Relaxed point defects in CuGaSeS (I212121)

Each is one defect in a periodic cell, named by the atoms that it adds and removes. Nearby atoms may have rearranged, and its site needn't be the most stable one. Unless it was free, the lattice is the bulk crystal's, which may come from another functional.

Fe in place of one Ga atom (Cu12FeGa11S12Se12, charge -1, atomic moments summing to 3.7 μB), loosely relaxed in r2SCAN:
48
Lattice="-2.7183 -8.215 -5.4107 2.7183 -8.215 5.4107 -10.8731 0 0" pbc="T T T"
Cu -8.14 -6.84 -4.258
Cu -2.703 -6.833 -4.198
Ga -10.872 -9.592 -4.092
Ga -5.441 -9.585 -4.091
Se -6.839 -10.957 -2.698
Se -1.416 -10.961 -2.71
Se -9.441 -8.218 -2.736
Se -4.038 -8.209 -2.704
Se -6.864 -5.472 -2.728
Se -1.396 -5.466 -2.687
Ga -10.877 -12.327 -1.319
Ga -5.39 -12.326 -1.324
Ga -10.866 -6.889 -1.316
Ga -5.438 -6.803 -1.31
Cu -8.159 -9.579 -1.198
Cu -2.703 -9.562 -1.188
Cu -8.17 -4.104 -1.196
Cu -2.755 -4.103 -1.179
S -6.798 -13.651 -0.009
S -1.351 -13.656 0.015
S -9.504 -10.996 -0.007
S -4.074 -10.959 0.012
S -6.802 -8.178 -0.004
S -1.325 -8.192 -0.023
S -9.51 -5.52 -0.006
S -4.093 -5.514 -0.011
S -6.806 -2.723 0.008
S -1.356 -2.714 0.005
S -9.527 -0.041 0.014
S -4.068 -0.045 -0.01
Cu 0.015 -9.588 1.17
Cu -5.414 -9.538 1.219
Cu -5.419 -4.1 1.176
Cu -0.009 -4.136 1.211
Ga -8.145 -12.328 1.319
Ga -2.723 -12.307 1.317
Fe -2.71 -6.857 1.259
Ga -8.153 -6.847 1.32
Se -6.742 -10.94 2.7
Se -1.312 -10.945 2.7
Se -4.117 -8.201 2.736
Se 1.302 -8.213 2.71
Se -6.739 -5.476 2.709
Se -1.317 -5.485 2.725
Ga -8.163 -9.587 4.094
Ga -2.755 -9.576 4.083
Cu -5.444 -6.862 4.233
Cu -0.008 -6.817 4.232

Fe in place of one Ga atom (Cu12FeGa11S12Se12, charge +1, atomic moments summing to 3.7 μB), loosely relaxed in r2SCAN:
48
Lattice="-2.7183 -8.215 -5.4107 2.7183 -8.215 5.4107 -10.8731 0 0" pbc="T T T"
Cu -8.159 -6.848 -4.223
Cu -2.695 -6.834 -4.216
Ga -10.877 -9.583 -4.091
Ga -5.434 -9.57 -4.087
Se -1.421 -10.961 -2.702
Se -6.851 -10.942 -2.704
Se -9.456 -8.221 -2.713
Se -4.008 -8.204 -2.708
Se -6.864 -5.472 -2.71
Se -1.417 -5.464 -2.692
Ga -10.867 -12.32 -1.319
Ga -5.428 -12.315 -1.323
Ga -10.874 -6.853 -1.322
Ga -5.438 -6.826 -1.326
Cu -8.157 -9.579 -1.198
Cu -2.698 -9.577 -1.189
Cu -8.169 -4.11 -1.187
Cu -2.745 -4.105 -1.174
S -6.795 -13.665 -0.005
S -1.355 -13.658 -0.002
S -9.504 -10.984 -0.004
S -4.074 -10.978 0.003
S -6.79 -8.183 -0.002
S -1.34 -8.199 -0.003
S -9.515 -5.512 0.002
S -4.083 -5.509 0.006
S -6.806 -2.712 -0.001
S -1.355 -2.709 0.012
S -9.511 -0.029 -0.004
S -4.077 -0.026 -0.002
Cu -5.417 -9.567 1.217
Cu 0.009 -9.593 1.186
Cu -5.415 -4.094 1.177
Cu 0 -4.134 1.218
Ga -8.145 -12.322 1.319
Ga -2.719 -12.319 1.321
Fe -2.718 -6.866 1.262
Ga -8.148 -6.849 1.319
Se -1.303 -10.952 2.707
Se -6.73 -10.949 2.701
Se -4.124 -8.203 2.714
Se 1.302 -8.216 2.71
Se -6.731 -5.467 2.69
Se -1.328 -5.493 2.698
Ga -8.156 -9.586 4.09
Ga -2.729 -9.58 4.096
Cu -5.452 -6.853 4.212
Cu -0.01 -6.826 4.215

Fe in place of one Ga atom (Cu12FeGa11S12Se12, charge +3, atomic moments summing to 2 μB), loosely relaxed in r2SCAN:
48
Lattice="-2.7183 -8.215 -5.4107 2.7183 -8.215 5.4107 -10.8731 0 0" pbc="T T T"
S -6.787 -8.225 -5.4
Cu -8.166 -6.843 -4.216
Cu -2.696 -6.833 -4.236
Ga -10.874 -9.582 -4.09
Ga -5.427 -9.572 -4.078
Se -6.851 -10.952 -2.706
Se -1.432 -10.959 -2.695
Se -9.455 -8.22 -2.71
Se -3.995 -8.201 -2.711
Se -6.864 -5.474 -2.701
Se -1.426 -5.457 -2.71
Ga -10.873 -12.321 -1.315
Ga -5.446 -12.319 -1.305
Ga -10.87 -6.836 -1.338
Ga -5.438 -6.834 -1.332
Cu -8.15 -9.58 -1.211
Cu -2.701 -9.567 -1.182
Cu -8.162 -4.102 -1.187
Cu -2.751 -4.122 -1.183
S -6.805 -13.681 -0.007
S -1.364 -13.653 0.002
S -9.51 -10.97 -0.015
S -4.076 -10.971 0.01
S -6.791 -8.183 -0.003
S -1.341 -8.2 0.001
S -9.513 -5.503 -0.005
S -4.066 -5.516 0.022
S -6.798 -2.709 -0.001
S -1.362 -2.723 0.013
S -9.504 -0.029 -0.009
Cu -5.432 -9.557 1.221
Cu 0.007 -9.589 1.194
Cu -5.414 -4.101 1.18
Cu -0.002 -4.142 1.228
Ga -8.147 -12.309 1.308
Ga -2.725 -12.316 1.329
Fe -2.714 -6.879 1.261
Ga -8.153 -6.847 1.32
Se -6.728 -10.952 2.704
Se -1.294 -10.95 2.708
Se -4.116 -8.205 2.709
Se 1.3 -8.224 2.706
Se -6.739 -5.462 2.683
Se -1.327 -5.509 2.692
Ga -8.157 -9.59 4.095
Ga -2.705 -9.576 4.119
Cu -5.462 -6.854 4.191
Cu 0.01 -6.831 4.207

Fe in place of one Ga atom (Cu12FeGa11S12Se12, charge -3, atomic moments summing to 2.1 μB), loosely relaxed in r2SCAN:
48
Lattice="-2.7183 -8.215 -5.4107 2.7183 -8.215 5.4107 -10.8731 0 0" pbc="T T T"
S -12.237 -8.228 -5.389
Cu -8.129 -6.838 -4.255
Cu -2.725 -6.836 -4.187
Ga -10.864 -9.588 -4.098
Ga -5.454 -9.591 -4.09
Se -6.837 -10.981 -2.683
Se -1.397 -10.951 -2.694
Se -9.429 -8.218 -2.732
Se -4.046 -8.211 -2.694
Se -6.862 -5.465 -2.726
Se -1.408 -5.479 -2.675
Ga -5.354 -12.366 -1.326
Ga -10.863 -12.336 -1.303
Ga -10.896 -6.928 -1.284
Ga -5.41 -6.763 -1.277
Cu -8.137 -9.585 -1.202
Cu -2.694 -9.557 -1.178
Cu -8.17 -4.105 -1.199
Cu -2.763 -4.091 -1.188
S -6.804 -13.681 -0.013
S -1.359 -13.669 0.016
S -9.492 -10.987 0.004
S -4.082 -10.938 0.005
S -6.798 -8.182 -0.008
S -1.361 -8.187 0.018
S -9.528 -5.506 -0.009
S -4.062 -5.496 0.02
S -6.808 -2.73 0.008
S -1.365 -2.727 0.009
S -4.071 -0.038 -0.019
Cu 0.012 -9.576 1.154
Cu -5.438 -9.549 1.227
Cu -5.424 -4.104 1.169
Cu -0.002 -4.103 1.228
Ga -8.149 -12.36 1.315
Ga -2.73 -12.293 1.304
Ga -8.166 -6.849 1.3
Fe -2.702 -6.818 1.257
Se -6.75 -10.959 2.693
Se -1.315 -10.934 2.695
Se -4.119 -8.19 2.679
Se 1.311 -8.224 2.715
Se -6.746 -5.482 2.693
Se -1.295 -5.489 2.691
Ga -8.153 -9.595 4.117
Ga -2.791 -9.55 4.06
Cu -5.428 -6.886 4.199
Cu -0.007 -6.812 4.21

Fe in place of one Ga atom (Cu12FeGa11S12Se12, charge -2, atomic moments summing to 2.8 μB), loosely relaxed in r2SCAN:
48
Lattice="-2.7183 -8.215 -5.4107 2.7183 -8.215 5.4107 -10.8731 0 0" pbc="T T T"
Cu -8.126 -6.839 -4.272
Cu -2.712 -6.836 -4.191
Ga -10.865 -9.593 -4.091
Ga -5.444 -9.585 -4.089
Se -6.829 -10.966 -2.694
Se -1.408 -10.954 -2.705
Se -9.429 -8.216 -2.746
Se -4.043 -8.213 -2.696
Se -6.865 -5.461 -2.74
Se -1.405 -5.473 -2.676
Ga -5.352 -12.359 -1.34
Ga -10.875 -12.327 -1.316
Ga -10.895 -6.931 -1.299
Ga -5.413 -6.761 -1.292
Cu -8.149 -9.581 -1.202
Cu -2.699 -9.557 -1.173
Cu -8.176 -4.109 -1.192
Cu -2.772 -4.095 -1.175
S -6.804 -13.659 -0.012
S -1.354 -13.649 0.023
S -9.491 -11.005 -0.006
S -4.081 -10.948 0.012
S -6.8 -8.171 -0.008
S -1.342 -8.196 0.008
S -9.518 -5.53 -0.01
S -4.074 -5.506 0.021
S -6.813 -2.729 0.014
S -1.357 -2.717 0.002
S -4.064 -0.052 -0.02
S -9.531 -0.041 0.021
Cu 0.027 -9.584 1.15
Cu -5.426 -9.54 1.227
Cu -5.421 -4.103 1.174
Cu 0 -4.122 1.214
Ga -8.149 -12.354 1.324
Ga -2.725 -12.282 1.318
Ga -8.155 -6.848 1.315
Fe -2.71 -6.836 1.258
Se -6.756 -10.95 2.703
Se -1.309 -10.93 2.699
Se -4.123 -8.188 2.7
Se 1.304 -8.214 2.713
Se -6.744 -5.48 2.714
Se -1.298 -5.494 2.692
Ga -8.166 -9.587 4.1
Ga -2.795 -9.555 4.06
Cu -5.435 -6.885 4.224
Cu -0.013 -6.801 4.227

Fe in place of one Ga atom (Cu12FeGa11S12Se12, atomic moments summing to 4.6 μB), loosely relaxed in r2SCAN:
48
Lattice="-2.7183 -8.215 -5.4107 2.7183 -8.215 5.4107 -10.8731 0 0" pbc="T T T"
Cu -8.152 -6.844 -4.236
Cu -2.697 -6.831 -4.216
Ga -10.876 -9.587 -4.09
Ga -5.436 -9.577 -4.089
Se -1.417 -10.96 -2.701
Se -6.844 -10.946 -2.702
Se -9.452 -8.219 -2.719
Se -4.018 -8.205 -2.706
Se -6.861 -5.473 -2.715
Se -1.409 -5.465 -2.693
Ga -10.871 -12.326 -1.318
Ga -5.423 -12.319 -1.319
Ga -10.865 -6.858 -1.327
Ga -5.439 -6.825 -1.323
Cu -8.158 -9.575 -1.194
Cu -2.701 -9.565 -1.183
Cu -8.167 -4.104 -1.191
Cu -2.749 -4.105 -1.172
S -6.796 -13.66 -0.004
S -1.356 -13.658 0.002
S -9.506 -10.99 -0.006
S -4.073 -10.977 0.007
S -6.794 -8.178 -0.003
S -1.326 -8.193 -0.01
S -9.512 -5.514 -0.002
S -4.089 -5.514 0.003
S -6.805 -2.713 0.003
S -1.357 -2.71 0.01
S -9.516 -0.037 0.001
S -4.074 -0.036 -0.006
Cu -5.42 -9.558 1.209
Cu 0.013 -9.591 1.186
Cu -5.418 -4.093 1.179
Cu -0.002 -4.128 1.214
Ga -8.148 -12.323 1.318
Ga -2.72 -12.321 1.321
Fe -2.712 -6.865 1.262
Ga -8.152 -6.848 1.318
Se -1.31 -10.951 2.708
Se -6.738 -10.947 2.701
Se -4.118 -8.204 2.716
Se 1.305 -8.215 2.71
Se -6.739 -5.472 2.697
Se -1.33 -5.488 2.703
Ga -8.159 -9.589 4.092
Ga -2.737 -9.582 4.095
Cu -5.448 -6.852 4.22
Cu -0.009 -6.822 4.219

Fe in place of one Ga atom (Cu12FeGa11S12Se12, charge +2, atomic moments summing to 2.8 μB), loosely relaxed in r2SCAN:
48
Lattice="-2.7183 -8.215 -5.4107 2.7183 -8.215 5.4107 -10.8731 0 0" pbc="T T T"
S -6.781 -8.231 -5.395
Cu -8.158 -6.857 -4.203
Cu -2.684 -6.844 -4.199
Ga -10.869 -9.588 -4.08
Ga -5.419 -9.579 -4.081
Se -6.838 -10.959 -2.701
Se -1.415 -10.971 -2.684
Se -9.446 -8.232 -2.692
Se -3.994 -8.219 -2.697
Se -6.86 -5.486 -2.687
Se -1.413 -5.464 -2.684
Ga -10.864 -12.333 -1.302
Ga -5.434 -12.338 -1.306
Ga -10.869 -6.853 -1.329
Ga -5.43 -6.844 -1.323
Cu -8.139 -9.604 -1.195
Cu -2.685 -9.584 -1.173
Cu -8.16 -4.115 -1.161
Cu -2.744 -4.124 -1.162
S -6.798 -13.688 0.007
S -1.349 -13.676 0.013
S -9.502 -10.986 0.007
S -4.068 -10.988 0.014
S -6.785 -8.193 0.006
S -1.327 -8.213 0.006
S -9.512 -5.527 0.009
S -4.069 -5.533 0.019
S -6.789 -2.717 0.013
S -1.349 -2.728 0.024
S -9.506 -0.038 0.009
Cu -5.427 -9.578 1.227
Cu 0.008 -9.601 1.207
Cu -5.399 -4.113 1.185
Cu 0.015 -4.149 1.235
Ga -8.137 -12.322 1.329
Ga -2.716 -12.337 1.333
Ga -8.14 -6.856 1.328
Fe -2.716 -6.9 1.265
Se -6.72 -10.96 2.727
Se -1.301 -10.965 2.72
Se -4.119 -8.217 2.723
Se 1.312 -8.226 2.715
Se -6.724 -5.474 2.698
Se -1.331 -5.523 2.692
Ga -8.152 -9.592 4.106
Ga -2.702 -9.581 4.12
Cu -5.453 -6.867 4.21
Cu 0.001 -6.829 4.214
